Relaxed structures from a DFT study of interstitial O in amorphous InGaZnO4

They can include metastable forms and reference structures, such as a clean host or a free molecule. Learned potentials proposed many of the starting structures, and made any amorphous part.

A periodic cell (Ga24In24O97Zn24, charge -2), relaxed in HSE06:
169
Lattice="12.9318 0 0 0 12.9318 0 0 0 12.9318" pbc="T T T"
O 10.436 7.929 0.027
O 11.18 1.799 0.1
In 7.878 3.573 0.067
O 4.623 8.66 0.119
Zn 2.758 9.073 0.231
O 12.912 6.575 0.276
In 6.349 7.211 0.332
O 8.029 1.445 0.443
Zn 11.041 6.153 0.423
O 2.661 1.691 0.537
O 1.612 11.983 0.507
Ga 3.301 5.434 0.741
O 7.713 5.612 0.683
O 5.157 1.043 0.812
Ga 1.294 2.947 0.98
Ga 0.246 10.875 1.043
O 1.15 9.229 1.13
In 5.604 10.243 1.131
O 4.901 5.983 1.362
In 11.045 3.415 1.532
Ga 8.672 11.593 1.569
O 0.042 4.134 1.724
Ga 0.511 7.604 1.661
Zn 10.361 8.647 1.793
Zn 2.013 0.306 1.897
O 2.597 4.108 1.898
O 6.782 8.685 1.895
O 6.856 11.849 1.881
O 0.486 1.547 2.008
O 8.929 3.405 1.985
O 10.699 5.489 2.26
O 4.131 11.202 2.333
O 1.843 6.556 2.394
O 9.499 10.217 2.449
In 8.65 5.522 2.516
O 9.64 12.895 2.468
In 8.385 1.529 2.695
In 5.167 0.118 2.842
O 12.127 8.151 2.838
O 12.589 11.08 2.768
Zn 5.366 5.377 3.045
Ga 1.105 4.852 3.087
O 9.286 7.503 3.162
O 6.454 1.704 3.284
O 3.108 0.832 3.375
Zn 10.855 11.678 3.466
Zn 3.152 2.804 3.564
In 7.922 9.012 3.57
Ga 0.009 2.102 3.694
O 11.19 2.715 3.686
O 7.125 5.025 3.835
O 2.377 8.976 3.759
Zn 0.415 9.641 3.821
Ga 2.826 7.229 3.85
Ga 3.614 10.39 3.902
In 11.087 6.638 3.999
O 1.36 3.289 4.145
O 4.618 3.861 4.12
O 4.617 6.884 4.14
O 12.756 5.477 4.364
O 5.187 9.647 4.465
O 0.289 0.659 4.766
In 6.466 3.104 4.805
O 2.351 5.752 4.854
Ga 2.073 0.25 4.96
O 8.591 2.255 4.955
Ga 10.101 3.337 5.038
O 9.491 5.162 4.959
O 2.5 11.407 4.958
O 5.326 12.467 4.952
O 8.141 10.317 5.079
O 7.164 7.564 5.3
Ga 5.341 8.112 5.447
O 10.68 11.935 5.362
Zn 4.222 5.3 5.51
Ga 7.637 5.753 5.58
Zn 6.396 10.999 5.602
O 0.283 9.502 5.712
Ga 0.865 5.287 5.87
O 3.055 1.426 5.96
O 11.275 7.165 6.012
O 6.161 4.802 6.274
Zn 12.127 12.784 6.287
Ga 9.383 11.098 6.415
In 4.858 0.61 6.637
Zn 8.131 1.231 6.612
Zn 1.576 10.693 6.567
O 6.33 2.115 6.668
Ga 12.7 8.102 6.701
O 10.609 3.511 6.782
O 0.636 3.763 6.837
O 4.231 7.402 6.751
O 7.825 12.217 6.82
O 6.011 9.465 6.978
O 0.984 12.5 7.05
O 3.453 4.544 7.146
In 10.372 5.614 7.073
O 0.952 6.648 7.162
In 7.851 8.4 7.223
O 9.596 9.381 7.183
O 8.411 6.184 7.291
In 2.368 2.75 7.352
Zn 2.896 6.294 7.906
In 5.301 3.807 8.009
O 11.782 1.064 8.142
In 4.286 9.015 8.118
O 2.531 10.046 8.061
O 10.323 11.635 8.086
O 4.193 1.984 8.327
In 12.143 3.224 8.285
O 12.452 8.608 8.432
O 5.179 12.436 8.363
O 8.591 1.154 8.642
O 11.569 5.285 8.671
Zn 10.808 9.77 8.707
In 7.188 12.347 8.844
Ga 10.265 0.315 8.933
In 0.694 0.143 8.989
O 1.281 2.313 9.086
Zn 12.88 6.606 9.12
O 7.327 7.8 9.127
Zn 7.756 5.896 9.275
O 2.982 7.61 9.279
O 6.718 4.202 9.486
In 1.293 9.424 9.635
Ga 4.487 0.746 9.739
O 4.027 4.49 9.693
O 0.149 11.189 9.752
O 7.733 10.737 9.935
Zn 7.513 2.385 9.965
O 5.113 9.347 10.037
O 11.372 3.059 10.243
O 1.107 5.396 10.298
Ga 6.921 9.128 10.337
O 3.145 12.407 10.282
O 6.352 0.781 10.447
O 9.317 5.916 10.444
O 10.229 9.34 10.545
In 2.294 3.642 10.592
O 10.318 12.77 10.739
O 0.218 7.971 10.835
Ga 10.119 4.313 10.888
Zn 4.126 10.847 10.985
O 0.235 0.633 11.093
O 3.652 1.857 11.072
Ga 5.235 4.616 11.066
In 4.005 7.74 11.07
Zn 9.282 10.924 11.129
O 8.783 3.05 11.201
Zn 12.058 11.888 11.242
O 2.667 9.557 11.276
O 5.551 6.384 11.407
Zn 9.227 7.662 11.364
Ga 12.264 2.225 11.622
Ga 1.004 6.536 11.705
Zn 11.719 8.921 11.784
In 2.182 0.377 11.895
O 7.527 8.454 11.923
O 0.842 3.148 12.1
O 5.974 3.314 12.164
O 3.594 4.169 12.331
O 5.475 11.328 12.273
Zn 9.642 0.826 12.4
O 2.638 6.806 12.532
In 6.615 0.076 12.596
O 10.591 4.492 12.638
O 11.912 10.662 12.689
O 8.654 11.877 12.684
Ga 4.351 2.397 12.771
